Relaxed structures from a DFT study of perovskite SrHfO3; (001) film at -1% biaxial strain

They can include metastable forms, forms that only their symmetry keeps from distorting, and reference structures, such as a clean host or a free molecule. Many lattices were held, and may come from another functional. Learned potentials proposed many of the starting structures, and made any amorphous part.

A crystal, started in the perovskite structure (SrHfO3), loosely relaxed in PBEsol while clamped as a (001) film:
{"group": "Pnma", "cell": {"a": 5.7, "b": 8.19, "c": 5.7}, "sites": [["Hf", "4b", 0, 0, 0.5], ["O", "4c", 0.0163, 0.25, 0.4306], ["O", "8d", 0.2096, 0.0369, 0.7903], ["Sr", "4c", 0.0293, 0.75, 0.0053]]}

A crystal, started in the perovskite structure (SrHfO3), relaxed in PBEsol while clamped as a (001) film:
{"group": "P2_1/m", "cell": {"a": 5.732, "b": 8.061, "c": 5.768, "beta": 91.0}, "sites": [["Hf", "2a", 0, 0, 0], ["Hf", "2d", 0.5, 0, 0.5], ["O", "2e", 0.0765, 0.25, 0.0242], ["O", "2e", 0.4231, 0.25, 0.5115], ["O", "4f", 0.2169, 0.544, 0.2829], ["O", "4f", 0.283, 0.5367, 0.783], ["Sr", "2e", 0.0075, 0.75, 0.5294], ["Sr", "2e", 0.4937, 0.75, 0.0302]]}

A crystal, started in the perovskite structure (SrHfO3), relaxed in r2SCAN+rVV10 while clamped as a (001) film:
{"group": "P2_1/m", "cell": {"a": 5.747, "b": 8.069, "c": 5.766, "beta": 91.0}, "sites": [["Hf", "2a", 0, 0, 0], ["Hf", "2d", 0.5, 0, 0.5], ["O", "2e", 0.0733, 0.25, 0.0228], ["O", "2e", 0.4262, 0.25, 0.5076], ["O", "4f", 0.2187, 0.5426, 0.2812], ["O", "4f", 0.2813, 0.5343, 0.7814], ["Sr", "2e", 0.0062, 0.75, 0.526], ["Sr", "2e", 0.4945, 0.75, 0.0266]]}

A crystal, started in the perovskite structure (SrHfO3), relaxed in LDA while clamped as a (001) film:
{"group": "P2_1/m", "cell": {"a": 5.683, "b": 7.993, "c": 5.722, "beta": 91.01}, "sites": [["Hf", "2a", 0, 0, 0], ["Hf", "2d", 0.5, 0, 0.5], ["O", "2e", 0.079, 0.25, 0.0254], ["O", "2e", 0.4207, 0.25, 0.513], ["O", "4f", 0.2154, 0.5454, 0.2844], ["O", "4f", 0.2845, 0.538, 0.7844], ["Sr", "2e", 0.0081, 0.75, 0.5317], ["Sr", "2e", 0.4932, 0.75, 0.0327]]}
